Relaxed structures: F-43m AlP(111)B on P63mc ZnS(0001)A [4H polytype]

4 cells of AlP(111)B on 4 of ZnS(0001)A, with [1-10] along [11-20]; the film is strained by −1.8% and −1.8% in the plane and +0.9% along its normal. The learned potential PET-MAD placed the film on the substrate, for up to three pairs of terminations. DFT then relaxed up to 6 Å on each side of the interface, with the rest of the substrate held and the rest of the film rigid, and the same atoms of each slab alone.

The interface (28 Al, 28 P, 32 S and 32 Zn atoms), relaxed in r2SCAN+rVV10:
120
Lattice="7.5918 0 0 -3.7959 6.5747 0 0 0 60.48" pbc="T T F"
S 3.794 2.159 6.883
S -1.864 5.505 6.886
S 1.863 5.505 6.886
Zn 3.795 0.009 7.763
Zn 2.279 3.515 7.819
Zn 5.309 3.516 7.817
Zn 3.794 6.139 7.818
S -0.002 0.02 10.082
S 3.795 0.003 10.109
S -1.886 3.282 10.081
S 1.881 3.282 10.081
Zn 1.915 1.089 10.867
Zn 5.675 1.089 10.866
Zn -0.002 4.406 10.866
Zn 3.793 4.387 10.878
S 1.898 1.096 13.199
S 5.694 1.096 13.199
S 0 4.383 13.199
S 3.796 4.383 13.199
Zn 0 0 13.978
Zn 3.796 0 13.978
Zn -1.898 3.287 13.978
Zn 1.898 3.287 13.978
S 0 0 16.301
S 3.796 0 16.301
S -1.898 3.287 16.301
S 1.898 3.287 16.301
Zn 0 2.192 17.081
Zn 3.796 2.192 17.081
Zn -1.898 5.479 17.081
Zn 1.898 5.479 17.081
S 0 2.192 19.411
S 3.796 2.192 19.411
S -1.898 5.479 19.411
S 1.898 5.479 19.411
Zn 0 0 20.191
Zn 3.796 0 20.191
Zn -1.898 3.287 20.191
Zn 1.898 3.287 20.191
S 0 0 22.514
S 3.796 0 22.514
S -1.898 3.287 22.514
S 1.898 3.287 22.514
Zn 1.898 1.096 23.293
Zn 5.694 1.096 23.293
Zn 0 4.383 23.293
Zn 3.796 4.383 23.293
S 1.899 1.096 25.619
S 5.699 1.096 25.619
S 0.003 4.38 25.619
S 3.799 4.382 25.627
Zn 0.003 0.001 26.398
Zn -1.893 3.285 26.397
Zn 1.899 3.285 26.398
Zn 0.003 6.574 26.387
S -1.898 3.286 28.725
S 1.911 3.286 28.726
S -3.789 6.563 28.726
S 0.007 6.57 28.698
Zn 0.007 2.187 29.411
Zn 3.803 2.168 29.536
Zn -1.875 5.484 29.536
Zn 1.889 5.483 29.536
S 0.011 2.183 31.918
P 3.807 2.198 31.876
P -1.9 5.464 31.877
P 1.922 5.463 31.876
Al 1.955 1.061 32.716
Al 5.659 1.061 32.716
Al 0.011 4.428 32.716
Al 3.807 4.375 32.72
P 1.902 1.091 35.077
P 5.718 1.091 35.076
P 0.014 4.36 35.077
P 3.81 4.372 35.088
Al -1.889 3.279 35.908
Al 1.917 3.279 35.907
Al -3.782 6.557 35.907
Al 0.014 6.563 35.892
P -1.883 3.275 38.27
P 1.913 3.275 38.27
P -3.781 6.563 38.27
P 0.015 6.563 38.27
Al 0.015 2.18 39.089
Al 3.811 2.18 39.089
Al -1.883 5.467 39.089
Al 1.913 5.467 39.089
P 0.015 2.18 41.454
P 3.811 2.18 41.454
P -1.883 5.467 41.454
P 1.913 5.467 41.454
Al 1.913 1.084 42.273
Al 5.709 1.084 42.273
Al 0.015 4.371 42.273
Al 3.811 4.371 42.273
P 1.913 1.084 44.638
P 5.709 1.084 44.638
P 0.015 4.371 44.638
P 3.811 4.371 44.638
Al -1.883 3.275 45.457
Al 1.913 3.275 45.457
Al -3.781 6.563 45.457
Al 0.015 6.563 45.457
P -1.883 3.275 47.822
P 1.913 3.275 47.822
P -3.781 6.563 47.822
P 0.015 6.563 47.822
Al 1.912 5.467 48.289
Al -0.008 2.192 48.74
Al 3.835 2.193 48.739
Al -1.883 5.441 48.739
P 1.911 5.465 50.476
P -0.065 2.225 51.235
P 3.89 2.222 51.233
P -1.883 5.378 51.235
Al 1.911 1.086 51.388
Al 5.71 0.68 51.934
Al 0.359 4.568 51.934
Al 3.466 4.568 51.928
P 1.916 5.46 53.629

The strained slab of F-43m AlP(111)B alone (28 Al and 28 P atoms), relaxed in r2SCAN+rVV10:
56
Lattice="7.5918 0 0 -3.7959 6.5747 0 0 0 35.84" pbc="T T F"
P -1.894 3.331 6.976
P -3.737 6.522 6.976
P -0.052 6.523 6.976
Al -0.4 1.938 7.995
Al 4.204 1.938 7.995
Al -1.894 5.459 7.997
Al 1.901 5.924 7.995
P 0.037 2.187 10.305
P 3.772 2.187 10.305
P 1.903 5.421 10.305
P -1.892 5.457 10.354
Al 1.904 1.055 11.146
Al 5.7 1.073 11.125
Al -0.01 4.369 11.147
Al 3.818 4.37 11.146
P 1.908 1.069 13.509
P 5.704 1.069 13.509
P 0.01 4.356 13.509
P 3.806 4.356 13.509
Al 1.908 3.26 14.328
Al 5.704 3.26 14.328
Al 0.01 6.548 14.328
Al 3.806 6.548 14.328
P 1.908 3.26 16.693
P 5.704 3.26 16.693
P 0.01 6.548 16.693
P 3.806 6.548 16.693
Al 0.01 2.165 17.512
Al 3.806 2.165 17.512
Al -1.888 5.452 17.512
Al 1.908 5.452 17.512
P 0.01 2.165 19.877
P 3.806 2.165 19.877
P -1.888 5.452 19.877
P 1.908 5.452 19.877
Al 1.908 1.069 20.696
Al 5.704 1.069 20.696
Al 0.01 4.356 20.696
Al 3.806 4.356 20.696
P 1.908 1.069 23.061
P 5.704 1.069 23.061
P 0.01 4.356 23.061
P 3.806 4.356 23.061
Al 3.805 6.548 23.528
Al -1.864 3.274 23.978
Al 1.885 3.273 23.979
Al 0.01 6.522 23.978
P 3.804 6.546 25.715
P -1.809 3.303 26.472
P 1.828 3.305 26.473
P 0.01 6.459 26.474
Al 3.804 2.167 26.627
Al 0.011 1.761 27.173
Al -2.233 5.649 27.167
Al 2.252 5.649 27.173
P 3.809 6.54 28.868

The interface (28 Al, 28 P, 32 S and 32 Zn atoms), relaxed in r2SCAN+rVV10:
120
Lattice="7.5918 0 0 -3.7959 6.5747 0 0 0 60.48" pbc="T T F"
S -1.9 3.336 6.878
S -3.764 6.56 6.877
S -0.039 6.561 6.879
Zn -0.384 1.977 7.807
Zn 4.178 1.977 7.808
Zn -1.901 5.486 7.765
Zn 1.894 5.923 7.809
S 0.001 2.197 10.079
S 3.793 2.196 10.079
S -1.899 5.483 10.12
S 1.897 5.48 10.08
Zn -1.899 3.304 10.871
Zn 1.897 3.291 10.857
Zn -3.784 6.572 10.872
Zn -0.013 6.571 10.872
S 0 0 13.195
S 3.796 0 13.195
S -1.898 3.287 13.195
S 1.898 3.287 13.195
Zn 1.898 1.096 13.974
Zn 5.694 1.096 13.974
Zn 0 4.383 13.974
Zn 3.796 4.383 13.974
S 1.898 1.096 16.305
S 5.694 1.096 16.305
S 0 4.383 16.305
S 3.796 4.383 16.305
Zn 0 0 17.085
Zn 3.796 0 17.085
Zn -1.898 3.287 17.085
Zn 1.898 3.287 17.085
S 0 0 19.408
S 3.796 0 19.408
S -1.898 3.287 19.408
S 1.898 3.287 19.408
Zn 0 2.192 20.187
Zn 3.796 2.192 20.187
Zn -1.898 5.479 20.187
Zn 1.898 5.479 20.187
S 0 2.192 22.518
S 3.796 2.192 22.518
S -1.898 5.479 22.518
S 1.898 5.479 22.518
Zn 0 0 23.297
Zn 3.796 0 23.297
Zn -1.898 3.287 23.297
Zn 1.898 3.287 23.297
S 1.897 3.284 25.62
S 5.693 3.286 25.619
S -0.003 6.57 25.619
S 3.798 6.57 25.619
Zn 1.897 1.093 26.399
Zn 5.693 1.092 26.389
Zn 0 4.379 26.399
Zn 3.795 4.379 26.399
S 1.897 1.081 28.732
S 5.693 1.089 28.704
S -0.008 4.38 28.731
S 3.802 4.38 28.731
Zn 1.897 3.28 29.416
Zn 3.811 0.002 29.545
Zn 7.575 0.002 29.545
Zn 5.693 3.261 29.545
P -1.897 3.29 31.884
S 1.899 3.275 31.923
P -3.782 6.555 31.884
P -0.011 6.555 31.884
Al -0.044 2.153 32.723
Al 3.843 2.153 32.723
Al -1.897 5.466 32.726
Al 1.899 5.519 32.722
P 0.013 2.182 35.083
P 3.789 2.182 35.083
P -1.895 5.463 35.094
P 1.901 5.451 35.083
Al 1.901 1.073 35.914
Al 5.697 1.08 35.899
Al -0.002 4.37 35.915
Al 3.804 4.37 35.914
P 1.902 1.079 38.277
P 5.698 1.079 38.277
P 0.004 4.367 38.277
P 3.8 4.367 38.277
Al 1.902 3.271 39.096
Al 5.698 3.271 39.096
Al 0.004 6.558 39.096
Al 3.8 6.558 39.096
P 1.902 3.271 41.46
P 5.698 3.271 41.46
P 0.004 6.558 41.46
P 3.8 6.558 41.46
Al 0.004 2.175 42.279
Al 3.8 2.175 42.279
Al -1.894 5.462 42.279
Al 1.902 5.462 42.279
P 0.004 2.175 44.644
P 3.8 2.175 44.644
P -1.894 5.462 44.644
P 1.902 5.462 44.644
Al 1.902 1.079 45.463
Al 5.698 1.079 45.463
Al 0.004 4.367 45.463
Al 3.8 4.367 45.463
P 1.902 1.079 47.828
P 5.698 1.079 47.828
P 0.004 4.367 47.828
P 3.8 4.367 47.828
Al 3.799 6.558 48.296
Al -1.87 3.284 48.745
Al 1.879 3.283 48.746
Al 0.004 6.532 48.745
P 3.798 6.556 50.482
P -1.815 3.313 51.24
P 1.822 3.316 51.241
P 0.004 6.47 51.242
Al 3.798 2.177 51.394
Al 0.005 1.771 51.94
Al -2.239 5.659 51.935
Al 2.246 5.659 51.941
P 3.803 6.551 53.636
